Relaxed crystal structures

Hf5ZrN3 (C2/m), relaxed in r2SCAN:
{"group": "C2/m", "cell": {"a": 9.995, "b": 7.527, "c": 8.25, "beta": 116.04}, "sites": [["Hf", "4g", 0, 0.2957, 0], ["Hf", "4i", 0.2355, 0, 0.0314], ["Hf", "4i", 0.4315, 0, 0.6362], ["Hf", "8j", 0.1663, 0.2041, 0.6673], ["Zr", "4i", 0.0991, 0, 0.3035], ["N", "2a", 0, 0, 0], ["N", "2c", 0, 0, 0.5], ["N", "4i", 0.333, 0, 0.8335], ["N", "4i", 0.3362, 0, 0.3339]]}

Zr (Im-3m), relaxed in r2SCAN:
{"group": "Im-3m", "cell": {"a": 3.579}, "sites": [["Zr", "2a", 0, 0, 0]]}

Zr2Ta3Ge4 (P21/c), relaxed in r2SCAN:
{"group": "P2_1/c", "cell": {"a": 6.974, "b": 6.968, "c": 6.855, "beta": 109.94}, "sites": [["Zr", "4e", 0.3143, 0.17, 0.4473], ["Ta", "2a", 0, 0, 0], ["Ta", "4e", 0.249, 0.6733, 0.2557], ["Ge", "4e", 0.0111, 0.1318, 0.6345], ["Ge", "4e", 0.4206, 0.5353, 0.6525]]}

Zr2Ta3Ge4 (Pnma), relaxed in r2SCAN:
{"group": "Pnma", "cell": {"a": 6.828, "b": 13.209, "c": 6.94}, "sites": [["Zr", "8d", 0.9878, 0.0916, 0.1745], ["Ta", "8d", 0.342, 0.8753, 0.1662], ["Ta", "4c", 0.3348, 0.25, -0.0093], ["Ge", "4c", 0.1927, 0.25, 0.3499], ["Ge", "4c", 0.9597, 0.25, 0.8874], ["Ge", "8d", 0.1826, 0.96, 0.4605]]}

ZrVSn (I4/mmm), relaxed in r2SCAN:
{"group": "I4/mmm", "cell": {"a": 3.996, "c": 15.203}, "sites": [["Zr", "4e", 0, 0, 0.1749], ["V", "4c", 0, 0.5, 0], ["Sn", "4e", 0, 0, 0.3699]]}

Zr2Ta3Ga2Ge2 (P21/c), relaxed in r2SCAN:
{"group": "P2_1/c", "cell": {"a": 6.999, "b": 6.975, "c": 6.822, "beta": 109.17}, "sites": [["Zr", "4e", 0.314, 0.166, 0.4417], ["Ta", "2a", 0, 0, 0], ["Ta", "4e", 0.2449, 0.6796, 0.2524], ["Ge", "4e", 0.0171, 0.1308, 0.6366], ["Ga", "4e", 0.4238, 0.5323, 0.6442]]}
